Relaxed structures from a DFT study of an adatom of Cl on free-standing monolayer GaSe

They can include metastable forms and reference structures, such as a clean host or a free molecule. Learned potentials proposed many of the starting structures, and made any amorphous part.

A slab (ClGa72Se72, charge +2, net moment 1 μB), relaxed in r2SCAN+rVV10:
145
Lattice="22.5035 0 0 -11.2517 19.4886 0 0 0 21" pbc="T T F"
Se 0 2.334 6.934
Se -1.922 5.542 6.989
Se 1.921 5.543 6.989
Se 3.831 2.107 7.128
Se 18.672 2.107 7.126
Se 0.001 8.727 7.149
Se 7.521 2.156 7.237
Se 11.251 2.161 7.248
Se 14.981 2.156 7.237
Se 5.646 5.418 7.205
Se 16.855 5.419 7.2
Se -3.788 8.714 7.19
Se 3.785 8.715 7.189
Se 9.381 5.411 7.273
Se 13.122 5.412 7.27
Se 7.512 8.688 7.263
Se 11.253 8.685 7.312
Se 14.99 8.688 7.254
Se -1.895 11.946 7.266
Se 1.896 11.947 7.255
Se 13.112 11.949 7.319
Se -5.663 11.954 7.273
Se 5.659 11.957 7.269
Se 9.39 11.951 7.324
Se -3.787 15.184 7.323
Se 0.002 15.182 7.319
Se 3.786 15.183 7.306
Se -5.653 18.41 7.322
Se -1.881 18.415 7.275
Se 1.882 18.414 7.27
Se 5.651 18.408 7.316
Se -7.565 15.224 7.378
Se 7.561 15.224 7.375
Se 11.251 15.204 7.398
Se -9.432 18.479 7.505
Se 9.431 18.479 7.503
Ga 1.961 3.37 8.053
Ga 20.542 3.369 8.052
Ga -0.001 6.517 8.202
Ga -0.001 0.353 8.298
Ga -3.757 6.53 8.305
Ga 3.755 6.534 8.306
Ga 7.502 0.014 8.437
Ga 11.255 0.009 8.427
Ga 15.002 0.011 8.433
Ga 5.638 3.249 8.357
Ga 9.382 3.234 8.415
Ga 13.122 3.235 8.414
Ga 16.865 3.25 8.354
Ga 7.497 6.509 8.392
Ga 11.253 6.497 8.416
Ga 15.006 6.512 8.391
Ga -1.887 9.746 8.35
Ga -5.637 9.772 8.409
Ga 1.887 9.752 8.351
Ga 5.631 9.779 8.408
Ga 9.368 9.769 8.444
Ga 13.139 9.769 8.445
Ga -3.778 13.001 8.435
Ga 0.005 12.991 8.405
Ga 3.776 13.006 8.435
Ga -1.892 16.265 8.44
Ga 1.901 16.264 8.439
Ga 3.783 0.055 8.507
Ga 18.718 0.053 8.503
Ga -7.517 13.018 8.485
Ga 7.511 13.02 8.483
Ga 11.253 13.01 8.516
Ga -5.652 16.263 8.504
Ga 5.644 16.26 8.5
Ga 9.413 16.252 8.62
Ga 13.086 16.252 8.622
Se -0.001 1.551 10.529
Ga 2.029 3.256 10.472
Ga 20.472 3.256 10.47
Ga -0.001 6.449 10.638
Ga -3.715 6.449 10.744
Ga 3.712 6.453 10.745
Ga 5.617 3.235 10.799
Ga 9.372 3.23 10.849
Ga 13.132 3.232 10.847
Ga 16.886 3.236 10.795
Ga 7.48 6.49 10.826
Ga 15.023 6.493 10.825
Ga -5.605 9.715 10.84
Ga -1.873 9.696 10.782
Ga 1.873 9.703 10.782
Ga 5.599 9.721 10.84
Ga 0.005 12.962 10.847
Ga 3.751 0.004 10.946
Ga 7.503 0.005 10.868
Ga 11.255 0.005 10.86
Ga 15 0.003 10.865
Ga 18.748 0.002 10.941
Ga 11.253 6.483 10.857
Ga 9.358 9.741 10.88
Ga 13.149 9.74 10.88
Ga -7.486 12.963 10.916
Ga -3.761 12.968 10.872
Ga 3.758 12.973 10.869
Ga 7.48 12.966 10.914
Ga -5.638 16.24 10.934
Ga 5.631 16.237 10.93
Ga -1.886 16.252 10.88
Ga 1.895 16.251 10.877
Ga 11.253 12.968 10.953
Ga 9.389 16.191 11.047
Ga 13.11 16.191 11.049
Se -1.8 5.281 11.823
Se 1.799 5.282 11.824
Se 5.582 5.4 11.939
Se 16.92 5.4 11.939
Se 0.001 8.566 11.887
Se 3.659 2.223 11.956
Se 7.472 2.178 12.009
Se 11.252 2.167 12.023
Se 15.032 2.177 12.003
Se 18.843 2.221 11.952
Se 9.359 5.406 11.979
Se 13.146 5.406 11.98
Se -3.715 8.588 11.953
Se 3.713 8.59 11.955
Se 7.474 8.639 12.001
Se 11.253 8.648 11.995
Se 15.028 8.637 12.01
Se -5.602 11.858 12.045
Se -1.867 11.854 11.965
Se 1.87 11.855 11.974
Se 5.599 11.861 12.046
Se -3.739 15.137 12.03
Se 0.003 15.14 11.976
Se 3.739 15.137 12.042
Se -1.871 18.417 12.028
Se 1.873 18.415 12.03
Se 9.359 11.88 12.072
Se 13.143 11.878 12.079
Se -7.468 15.105 12.116
Se 7.465 15.107 12.114
Se -5.601 18.423 12.073
Se 5.6 18.421 12.071
Se 11.25 15.098 12.199
Se -9.18 18.279 12.331
Se 9.178 18.279 12.329
Ga -0.001 0.007 12.4
Cl 0.001 1.353 14.066

A slab (ClGa72Se72, charge +1), relaxed in r2SCAN+rVV10:
145
Lattice="22.5035 0 0 -11.2517 19.4886 0 0 0 21" pbc="T T F"
Se 0 2.337 6.93
Se -1.922 5.547 6.986
Se 1.921 5.546 6.987
Se 3.833 2.11 7.119
Se 18.669 2.11 7.116
Se -0.001 8.735 7.141
Se 7.526 2.158 7.232
Se 11.251 2.164 7.244
Se 14.976 2.159 7.23
Se 5.653 5.424 7.192
Se 9.387 5.419 7.233
Se 13.115 5.419 7.232
Se 16.849 5.424 7.19
Se -3.785 8.72 7.188
Se 3.784 8.72 7.188
Se 7.518 8.686 7.238
Se 14.984 8.687 7.238
Se -1.89 11.954 7.225
Se 1.888 11.954 7.224
Se 11.251 8.68 7.26
Se 9.39 11.942 7.304
Se 13.112 11.942 7.305
Se -5.655 11.957 7.266
Se 5.654 11.956 7.265
Se -3.777 15.182 7.282
Se -0.001 15.178 7.258
Se 3.775 15.181 7.281
Se -5.647 18.406 7.308
Se -1.879 18.405 7.256
Se 1.877 18.406 7.255
Se 5.645 18.406 7.304
Se -7.557 15.223 7.365
Se 7.555 15.222 7.362
Se 11.251 15.2 7.382
Se -9.432 18.48 7.499
Se 9.431 18.481 7.497
Ga 1.965 3.373 8.045
Ga 20.538 3.373 8.043
Ga 0 6.531 8.196
Ga 0 0.355 8.291
Ga 5.644 3.256 8.345
Ga 16.858 3.256 8.343
Ga -3.766 6.537 8.296
Ga 3.764 6.537 8.297
Ga -1.885 9.774 8.342
Ga 1.884 9.774 8.342
Ga 7.514 0.008 8.422
Ga 11.251 0.003 8.413
Ga 14.989 0.007 8.419
Ga 9.386 3.257 8.402
Ga 13.116 3.257 8.401
Ga 7.516 6.511 8.38
Ga 11.251 6.505 8.406
Ga 14.986 6.511 8.38
Ga 5.646 9.773 8.395
Ga 9.381 9.753 8.431
Ga 13.121 9.753 8.431
Ga 16.856 9.773 8.396
Ga -3.759 13.009 8.423
Ga -0.001 13.006 8.398
Ga 3.758 13.009 8.422
Ga -1.879 16.247 8.429
Ga 1.877 16.247 8.428
Ga 3.793 0.052 8.491
Ga 18.71 0.051 8.487
Ga 7.515 13.012 8.467
Ga 11.251 12.999 8.499
Ga 14.987 13.012 8.468
Ga -5.628 16.25 8.486
Ga 5.627 16.251 8.483
Ga 9.411 16.245 8.601
Ga 13.091 16.245 8.603
Se -0.001 1.558 10.521
Ga 2.035 3.26 10.463
Ga 20.466 3.262 10.46
Ga 0 6.462 10.631
Ga -3.724 6.456 10.734
Ga 3.722 6.457 10.735
Ga 11.251 0 10.846
Ga 14.986 -0.001 10.85
Ga 5.624 3.242 10.785
Ga 16.878 3.242 10.783
Ga 9.376 3.253 10.833
Ga 13.125 3.253 10.832
Ga 7.5 6.493 10.812
Ga 11.251 6.492 10.839
Ga 15.002 6.493 10.811
Ga -1.87 9.725 10.772
Ga 1.869 9.725 10.772
Ga 5.613 9.716 10.827
Ga 16.889 9.716 10.827
Ga -0.001 12.978 10.83
Ga 3.765 0.003 10.927
Ga 7.516 -0.001 10.852
Ga 18.736 0.002 10.923
Ga 9.371 9.726 10.863
Ga 13.13 9.726 10.863
Ga -3.742 12.976 10.856
Ga 3.741 12.976 10.854
Ga 7.484 12.957 10.897
Ga 11.251 12.957 10.934
Ga 15.018 12.957 10.899
Ga -5.615 16.228 10.915
Ga -1.873 16.234 10.861
Ga 1.871 16.234 10.86
Ga 5.613 16.228 10.912
Ga 9.386 16.181 11.027
Ga 13.116 16.182 11.029
Se -1.803 5.286 11.809
Se 1.801 5.286 11.81
Se 3.665 2.222 11.94
Se 18.838 2.221 11.937
Se 5.59 5.405 11.928
Se 16.912 5.404 11.927
Se -3.715 8.596 11.934
Se -0.001 8.577 11.879
Se 3.713 8.597 11.934
Se 7.478 2.178 11.985
Se 11.251 2.17 11.999
Se 15.025 2.178 11.983
Se 9.364 5.413 11.992
Se 13.138 5.413 11.992
Se 7.482 8.637 11.999
Se 11.251 8.643 12.017
Se 15.02 8.637 11.998
Se -5.597 11.863 12.022
Se -1.863 11.864 11.982
Se 1.862 11.865 11.981
Se 5.595 11.863 12.021
Se -3.73 15.136 12.04
Se 0 15.137 12.01
Se 3.729 15.137 12.037
Se -1.869 18.407 12.018
Se 1.868 18.407 12.016
Se 9.36 11.873 12.058
Se 13.141 11.873 12.059
Se -7.462 15.104 12.094
Se 7.46 15.105 12.091
Se -5.596 18.417 12.054
Se 5.595 18.417 12.051
Se 11.251 15.094 12.177
Se -9.18 18.278 12.304
Se 9.177 18.277 12.302
Ga 22.501 -0.001 12.374
Cl -0.004 1.317 14.07

A slab (ClGa72Se72, net moment 1 μB), relaxed in r2SCAN+rVV10:
145
Lattice="22.5035 0 0 -11.2517 19.4886 0 0 0 21" pbc="T T F"
Se -5.624 11.909 6.75
Se -1.874 18.406 6.75
Se 1.874 18.405 6.75
Se 0 2.174 6.81
Se 3.75 2.165 6.768
Se 7.5 2.168 6.759
Se 11.252 2.166 6.753
Se 15.004 2.168 6.758
Se 18.754 2.165 6.768
Se -1.877 5.411 6.772
Se 1.878 5.411 6.772
Se 5.628 5.411 6.759
Se 9.378 5.414 6.752
Se 13.127 5.414 6.752
Se 16.877 5.411 6.759
Se -3.75 8.663 6.75
Se 0 8.659 6.756
Se 3.751 8.663 6.75
Se 7.502 8.662 6.753
Se 11.252 8.661 6.752
Se 15.002 8.662 6.753
Se -1.875 11.91 6.755
Se 1.876 11.91 6.755
Se 5.625 11.909 6.75
Se 9.38 11.91 6.758
Se 13.125 11.91 6.758
Se -7.504 15.158 6.771
Se -3.752 15.159 6.756
Se 0 15.158 6.755
Se 3.753 15.159 6.756
Se 7.505 15.157 6.771
Se 11.252 15.159 6.768
Se -9.369 18.403 6.81
Se -5.627 18.41 6.771
Se 5.627 18.409 6.772
Se 9.37 18.402 6.808
Ga 3.76 0.007 7.939
Ga 7.511 0.003 7.917
Ga 11.252 0 7.912
Ga 14.993 0.003 7.917
Ga 18.744 0.007 7.938
Ga 5.628 3.249 7.924
Ga 16.876 3.249 7.924
Ga 1.887 3.253 7.939
Ga 9.379 3.251 7.914
Ga 13.126 3.251 7.914
Ga 20.618 3.254 7.94
Ga -3.757 6.504 7.918
Ga 0 6.499 7.925
Ga 3.758 6.504 7.918
Ga 7.504 6.497 7.915
Ga 11.252 6.497 7.913
Ga 15 6.497 7.914
Ga -5.625 9.745 7.912
Ga -1.876 9.744 7.915
Ga 1.876 9.744 7.915
Ga 5.626 9.745 7.912
Ga 9.378 9.742 7.914
Ga 13.126 9.742 7.914
Ga -7.498 12.984 7.917
Ga -3.751 12.992 7.914
Ga 0 12.993 7.914
Ga 3.752 12.992 7.914
Ga 7.499 12.983 7.917
Ga 11.252 12.991 7.923
Ga -5.623 16.24 7.925
Ga -1.875 16.242 7.914
Ga 1.876 16.242 7.914
Ga 5.624 16.239 7.925
Ga 9.378 16.229 7.938
Ga 13.127 16.229 7.938
Ga 0 0 8.001
Ga 7.515 0.001 10.346
Ga 11.252 -0.001 10.344
Ga 14.989 0.001 10.346
Ga 9.38 3.251 10.346
Ga 13.124 3.251 10.345
Ga -3.758 6.508 10.347
Ga 3.758 6.508 10.347
Ga 7.505 6.498 10.346
Ga 11.252 6.497 10.345
Ga 14.999 6.498 10.346
Ga -5.624 9.745 10.344
Ga -1.875 9.745 10.347
Ga 1.876 9.745 10.347
Ga 5.625 9.745 10.344
Ga 9.378 9.741 10.346
Ga 13.127 9.741 10.346
Ga -7.495 12.981 10.346
Ga -3.75 12.992 10.347
Ga 0.001 12.993 10.345
Ga 3.751 12.992 10.347
Ga 7.496 12.981 10.346
Ga -1.874 16.241 10.346
Ga 1.876 16.241 10.346
Ga 3.765 0.031 10.367
Ga 18.738 0.032 10.367
Ga 1.911 3.246 10.367
Ga 20.593 3.246 10.368
Ga 5.635 3.254 10.357
Ga 16.869 3.254 10.357
Ga 0 6.499 10.355
Ga 11.252 12.983 10.357
Ga -5.624 16.24 10.354
Ga 5.624 16.24 10.354
Ga 9.397 16.212 10.367
Ga 13.107 16.213 10.367
Se 3.768 2.175 11.548
Se 7.51 2.167 11.509
Se 11.252 2.165 11.504
Se 14.994 2.167 11.509
Se 18.736 2.175 11.548
Se -1.889 5.43 11.507
Se 1.889 5.429 11.507
Se 5.631 5.42 11.509
Se 9.379 5.415 11.507
Se 13.125 5.415 11.506
Se 16.873 5.42 11.509
Se -3.753 8.669 11.509
Se 0 8.666 11.509
Se 3.754 8.669 11.509
Se 7.501 8.662 11.504
Se 11.252 8.66 11.506
Se 15.003 8.662 11.504
Se -5.621 11.905 11.508
Se -1.874 11.911 11.504
Se 1.875 11.911 11.504
Se 5.622 11.905 11.508
Se 9.374 11.903 11.509
Se 13.131 11.903 11.509
Se -7.495 15.139 11.506
Se 7.495 15.139 11.506
Se 11.252 15.138 11.547
Se -3.747 15.156 11.509
Se 0 15.157 11.504
Se 3.748 15.156 11.509
Se -5.606 18.411 11.506
Se -1.868 18.405 11.508
Se 1.869 18.405 11.508
Se 5.606 18.411 11.506
Se 0 2.375 11.639
Se -9.196 18.302 11.64
Se 9.195 18.302 11.639
Ga -0.001 0.001 12.077
Cl 22.499 0 14.25

A slab (ClGa72Se72, net moment 1 μB), relaxed in r2SCAN+rVV10:
145
Lattice="22.5035 0 0 -11.2517 19.4886 0 0 0 21" pbc="T T F"
Se -1.892 5.476 6.743
Se 1.893 5.475 6.743
Se 3.787 2.137 6.81
Se 18.717 2.137 6.81
Se 0 2.209 6.829
Se -3.764 8.683 6.846
Se 0.001 8.689 6.835
Se 3.765 8.683 6.846
Se 7.513 2.165 6.858
Se 11.252 2.165 6.866
Se 14.991 2.165 6.858
Se 5.632 5.414 6.855
Se 9.381 5.416 6.86
Se 13.124 5.416 6.86
Se 16.872 5.414 6.855
Se 7.507 8.67 6.862
Se 11.252 8.667 6.87
Se 14.997 8.67 6.862
Se -5.632 11.923 6.869
Se -1.879 11.927 6.857
Se 1.88 11.927 6.857
Se 5.633 11.923 6.869
Se 9.383 11.92 6.883
Se 13.121 11.92 6.883
Se -7.517 15.171 6.914
Se -3.756 15.166 6.874
Se 0.001 15.165 6.871
Se 3.757 15.166 6.873
Se 7.518 15.171 6.914
Se 11.252 15.178 6.928
Se -9.369 18.412 6.887
Se -5.631 18.411 6.906
Se -1.873 18.405 6.866
Se 1.874 18.405 6.866
Se 5.632 18.411 6.906
Se 9.37 18.412 6.887
Ga 1.923 3.313 7.883
Ga 20.581 3.313 7.882
Ga 0 6.498 7.94
Ga 3.73 0.003 8.046
Ga 7.512 0.006 8.03
Ga 11.252 -0.001 8.027
Ga 14.992 0.006 8.03
Ga 18.775 0.003 8.046
Ga 5.627 3.24 8.003
Ga 16.877 3.24 8.003
Ga 9.38 3.252 8.023
Ga 13.125 3.252 8.023
Ga -3.743 6.509 7.985
Ga 3.744 6.509 7.985
Ga 7.506 6.501 8.016
Ga 11.252 6.5 8.024
Ga 14.999 6.501 8.016
Ga 9.379 9.749 8.032
Ga 13.125 9.749 8.032
Ga -5.632 9.756 8.021
Ga -1.88 9.757 8.002
Ga 1.881 9.757 8.002
Ga 5.633 9.756 8.021
Ga -3.753 13 8.03
Ga 0.001 12.998 8.022
Ga 3.754 13 8.03
Ga 7.505 12.993 8.045
Ga 14.999 12.993 8.045
Ga -1.877 16.244 8.032
Ga 1.878 16.244 8.032
Ga 0.001 0.056 8.118
Ga 11.252 12.999 8.056
Ga -5.623 16.241 8.052
Ga 5.625 16.241 8.052
Ga -9.379 16.278 8.078
Ga 9.381 16.278 8.078
Ga 2.002 3.298 10.308
Ga 20.502 3.299 10.308
Ga 5.632 3.24 10.439
Ga 16.872 3.241 10.439
Ga -3.731 6.486 10.422
Ga 0 6.475 10.379
Ga 3.732 6.485 10.422
Ga 7.501 6.497 10.446
Ga 15.003 6.497 10.446
Ga -1.875 9.741 10.432
Ga 1.876 9.741 10.432
Ga 3.723 0.013 10.49
Ga 7.513 0.003 10.458
Ga 14.991 0.003 10.458
Ga 18.782 0.014 10.49
Ga 9.378 3.251 10.454
Ga 13.126 3.251 10.454
Ga 11.252 6.495 10.456
Ga -5.622 9.738 10.452
Ga 5.623 9.738 10.452
Ga 9.376 9.74 10.464
Ga 13.129 9.74 10.464
Ga -3.748 12.99 10.463
Ga 0.001 12.988 10.453
Ga 3.749 12.99 10.462
Ga 7.496 12.976 10.473
Ga 11.252 12.976 10.487
Ga 15.009 12.976 10.473
Ga -5.623 16.236 10.479
Ga -1.876 16.239 10.465
Ga 1.877 16.239 10.464
Ga 5.624 16.236 10.479
Ga 9.398 16.24 10.514
Ga 13.107 16.241 10.514
Ga 0.001 19.486 10.459
Se 0 1.897 10.686
Se 3.733 2.189 11.616
Se 7.5 2.171 11.615
Se 11.252 2.167 11.615
Se 15.004 2.171 11.615
Se 18.771 2.19 11.616
Se -1.847 5.383 11.576
Se 1.848 5.383 11.576
Se 5.612 5.411 11.585
Se 9.373 5.415 11.614
Se 13.131 5.415 11.614
Se 16.892 5.411 11.585
Se -3.739 8.643 11.594
Se 0.001 8.631 11.563
Se 3.74 8.643 11.594
Se 7.495 8.654 11.616
Se 11.252 8.656 11.621
Se 15.009 8.654 11.616
Se -5.614 11.894 11.625
Se -1.87 11.896 11.61
Se 1.872 11.896 11.61
Se 5.615 11.894 11.625
Se 9.372 11.896 11.638
Se 13.133 11.896 11.638
Se -7.493 15.136 11.631
Se 7.494 15.136 11.631
Se -3.744 15.152 11.632
Se 0.001 15.152 11.618
Se 3.745 15.152 11.632
Se -5.616 18.419 11.613
Se -1.871 18.406 11.625
Se 1.872 18.406 11.625
Se 5.617 18.419 11.613
Se 11.253 15.135 11.671
Se -9.194 18.29 11.864
Se 9.194 18.289 11.864
Ga 0 0.036 12.194
Cl -0.001 0.652 14.257

A slab (ClGa72Se72, net moment 1 μB), relaxed in r2SCAN+rVV10:
145
Lattice="22.5035 0 0 -11.2517 19.4886 0 0 0 21" pbc="T T F"
Se 0 2.175 6.967
Se 3.75 2.175 6.968
Se 7.501 2.165 6.972
Se 11.252 2.165 6.971
Se 15.002 2.165 6.97
Se 18.752 2.165 6.972
Se -1.876 5.417 6.968
Se 1.875 5.412 6.978
Se 5.626 5.417 6.968
Se 9.376 5.414 6.969
Se 13.127 5.413 6.97
Se 16.878 5.414 6.969
Se -3.75 8.663 6.971
Se 0 8.663 6.972
Se 3.75 8.663 6.972
Se 7.5 8.663 6.971
Se 11.251 8.661 6.97
Se 15.003 8.661 6.97
Se -5.624 11.909 6.972
Se -1.875 11.911 6.973
Se 1.875 11.911 6.973
Se 5.625 11.911 6.973
Se 9.375 11.909 6.971
Se 13.127 11.909 6.973
Se -7.491 15.153 6.97
Se -3.75 15.159 6.977
Se 0 15.159 6.974
Se 3.75 15.159 6.974
Se 7.5 15.159 6.977
Se 11.242 15.153 6.97
Se -9.377 18.413 6.995
Se -5.621 18.406 6.969
Se -1.875 18.407 6.974
Se 1.875 18.406 6.973
Se 5.625 18.407 6.974
Se 9.371 18.406 6.968
Ga 3.766 0.013 8.125
Ga 7.504 0.002 8.136
Ga 11.253 0.002 8.133
Ga 15.001 0.002 8.133
Ga 18.749 0.002 8.135
Ga 22.487 0.014 8.124
Ga 1.875 3.248 8.141
Ga 9.377 3.249 8.131
Ga 13.127 3.248 8.131
Ga 16.876 3.249 8.131
Ga -1.879 3.255 8.132
Ga 5.629 3.255 8.131
Ga -3.751 6.497 8.13
Ga -0.002 6.498 8.133
Ga 3.752 6.498 8.133
Ga 7.501 6.497 8.13
Ga 11.251 6.495 8.13
Ga 15.002 6.495 8.13
Ga -5.625 9.742 8.131
Ga -1.875 9.745 8.132
Ga 1.875 9.745 8.133
Ga 5.625 9.745 8.132
Ga 9.376 9.742 8.131
Ga 13.127 9.741 8.131
Ga -7.499 12.986 8.134
Ga -3.75 12.992 8.134
Ga 0 12.993 8.134
Ga 3.75 12.993 8.134
Ga 7.5 12.992 8.134
Ga 11.249 12.986 8.133
Ga -5.622 16.244 8.137
Ga -1.873 16.242 8.135
Ga 1.875 16.241 8.134
Ga 5.623 16.242 8.135
Ga 9.372 16.245 8.136
Ga 13.127 16.23 8.105
Ga 13.127 16.164 10.544
Ga 3.806 0.044 10.558
Ga 7.503 0 10.569
Ga 11.252 0.002 10.565
Ga 15.001 0.002 10.565
Ga 18.751 0 10.568
Ga 22.446 0.043 10.558
Ga 1.875 3.241 10.576
Ga 9.375 3.248 10.562
Ga 13.127 3.248 10.562
Ga 16.879 3.248 10.562
Ga -1.868 3.251 10.563
Ga 5.619 3.251 10.562
Ga -3.75 6.495 10.562
Ga -0.001 6.497 10.564
Ga 3.75 6.496 10.564
Ga 7.5 6.495 10.561
Ga 11.251 6.494 10.561
Ga 15.003 6.494 10.561
Ga -5.625 9.741 10.563
Ga -1.875 9.744 10.564
Ga 1.875 9.745 10.564
Ga 5.625 9.744 10.564
Ga 9.375 9.74 10.563
Ga 13.127 9.739 10.562
Ga -7.497 12.983 10.566
Ga -3.751 12.992 10.566
Ga 0 12.993 10.565
Ga 3.75 12.993 10.565
Ga 7.501 12.992 10.565
Ga 11.247 12.981 10.565
Ga -5.627 16.248 10.569
Ga -1.875 16.242 10.567
Ga 1.875 16.241 10.566
Ga 5.625 16.242 10.567
Ga 9.377 16.247 10.568
Se -9.377 18.411 11.601
Se -0.006 2.175 11.746
Se 3.757 2.176 11.745
Se 7.499 2.169 11.72
Se 11.251 2.167 11.723
Se 15.002 2.167 11.723
Se 18.755 2.168 11.72
Se -1.876 5.416 11.723
Se 1.875 5.414 11.723
Se 5.627 5.416 11.723
Se 9.376 5.413 11.721
Se 13.127 5.413 11.721
Se 16.878 5.413 11.721
Se -3.75 8.66 11.722
Se 0 8.662 11.724
Se 3.75 8.662 11.724
Se 7.5 8.66 11.722
Se 11.251 8.659 11.722
Se 15.003 8.659 11.722
Se -5.623 11.904 11.725
Se -1.875 11.91 11.724
Se 1.875 11.91 11.724
Se 5.626 11.91 11.724
Se 9.374 11.905 11.725
Se 13.127 11.905 11.722
Se -7.497 15.148 11.729
Se 11.247 15.148 11.728
Se -3.752 15.159 11.724
Se 0 15.158 11.726
Se 3.75 15.158 11.725
Se 7.503 15.159 11.724
Se -5.622 18.408 11.74
Se -1.873 18.407 11.726
Se 1.875 18.407 11.724
Se 5.624 18.407 11.726
Se 9.372 18.407 11.739
Cl -9.36 19.304 14.033

A slab (ClGa72Se72, charge +1), relaxed in HSE06:
145
Lattice="22.6561 0 0 -11.328 19.6207 0 0 0 21" pbc="T T F"
Se 0 2.346 6.894
Se -1.934 5.579 6.939
Se 1.933 5.578 6.939
Se 3.86 2.125 7.068
Se 18.796 2.125 7.068
Se 5.693 5.461 7.134
Se 16.963 5.461 7.134
Se -3.809 8.777 7.132
Se 0 8.792 7.086
Se 3.809 8.777 7.132
Se 7.578 2.173 7.177
Se 11.328 2.179 7.188
Se 15.078 2.173 7.177
Se 9.451 5.456 7.176
Se 13.204 5.456 7.176
Se 7.57 8.746 7.181
Se 11.328 8.74 7.203
Se 15.086 8.746 7.181
Se -5.693 12.037 7.21
Se -1.901 12.034 7.17
Se 1.901 12.034 7.17
Se 5.692 12.037 7.21
Se 9.454 12.024 7.248
Se 13.201 12.024 7.248
Se -3.802 15.285 7.228
Se 0 15.281 7.204
Se 3.802 15.285 7.228
Se -1.891 18.531 7.203
Se 1.891 18.531 7.204
Se -7.608 15.327 7.309
Se 7.607 15.327 7.309
Se 11.328 15.306 7.328
Se -5.686 18.533 7.254
Se 5.685 18.533 7.254
Se -9.501 18.613 7.458
Se 9.5 18.613 7.457
Ga 1.98 3.392 7.99
Ga 20.676 3.392 7.99
Ga 0 6.577 8.138
Ga -3.794 6.581 8.235
Ga 3.794 6.581 8.235
Ga 0 0.357 8.257
Ga 5.686 3.281 8.282
Ga 9.451 3.279 8.339
Ga 13.205 3.279 8.339
Ga 16.969 3.281 8.283
Ga 7.569 6.557 8.317
Ga 11.328 6.55 8.342
Ga 15.087 6.557 8.317
Ga -1.897 9.84 8.28
Ga 1.897 9.84 8.28
Ga 5.684 9.839 8.332
Ga 16.972 9.839 8.332
Ga 0 13.095 8.337
Ga 7.565 0.008 8.361
Ga 11.328 0.004 8.353
Ga 15.091 0.008 8.362
Ga 3.82 0.053 8.433
Ga 18.836 0.053 8.433
Ga 9.446 9.821 8.367
Ga 13.21 9.821 8.367
Ga -3.784 13.097 8.361
Ga 3.784 13.097 8.361
Ga 7.567 13.101 8.405
Ga 11.328 13.088 8.436
Ga 15.089 13.101 8.405
Ga -5.667 16.361 8.425
Ga -1.891 16.358 8.368
Ga 1.891 16.358 8.368
Ga 5.666 16.361 8.425
Ga 9.475 16.354 8.544
Ga 13.181 16.354 8.544
Ga 2.057 3.283 10.428
Ga 20.599 3.283 10.428
Se 0 1.567 10.498
Ga 0 6.506 10.597
Ga 5.67 3.27 10.747
Ga 16.986 3.269 10.747
Ga -3.753 6.504 10.698
Ga 3.753 6.504 10.697
Ga -1.883 9.791 10.735
Ga 1.882 9.791 10.735
Ga 7.567 -0.001 10.817
Ga 11.328 0.001 10.81
Ga 15.089 -0.001 10.817
Ga 9.442 3.277 10.796
Ga 13.214 3.277 10.796
Ga 7.553 6.539 10.773
Ga 11.328 6.537 10.8
Ga 15.103 6.539 10.773
Ga 5.653 9.784 10.788
Ga 9.436 9.793 10.824
Ga 13.22 9.793 10.824
Ga 17.003 9.784 10.788
Ga -3.767 13.064 10.818
Ga 0 13.066 10.793
Ga 3.767 13.064 10.818
Ga -1.884 16.345 10.825
Ga 1.884 16.345 10.825
Ga 3.794 0.005 10.894
Ga 18.862 0.004 10.893
Ga 7.535 13.046 10.86
Ga 11.328 13.044 10.895
Ga 15.12 13.046 10.86
Ga -5.652 16.339 10.878
Ga 5.651 16.339 10.879
Ga 9.448 16.287 10.993
Ga 13.207 16.287 10.993
Se -1.82 5.327 11.765
Se 1.82 5.327 11.765
Se 0 8.636 11.836
Se 3.7 2.24 11.897
Se 7.532 2.195 11.941
Se 15.124 2.195 11.941
Se 18.956 2.24 11.897
Se 5.632 5.445 11.885
Se 17.024 5.445 11.886
Se 9.429 5.452 11.947
Se 13.226 5.452 11.947
Se -3.742 8.658 11.89
Se 3.741 8.658 11.89
Se -1.875 11.945 11.937
Se 1.875 11.945 11.937
Se 11.328 2.186 11.956
Se 7.534 8.698 11.953
Se 11.328 8.704 11.972
Se 15.122 8.698 11.953
Se -5.635 11.944 11.977
Se 5.634 11.944 11.977
Se 9.425 11.954 12.014
Se 13.231 11.954 12.014
Se -3.755 15.239 11.995
Se 0 15.24 11.967
Se 3.754 15.239 11.996
Se -5.633 18.541 12.013
Se -1.881 18.532 11.974
Se 1.881 18.532 11.974
Se 5.633 18.541 12.013
Se -7.511 15.206 12.051
Se 7.511 15.206 12.051
Se 11.328 15.195 12.134
Se -9.24 18.397 12.26
Se 9.239 18.397 12.26
Ga 11.328 19.603 12.352
Cl 0 1.226 14.106
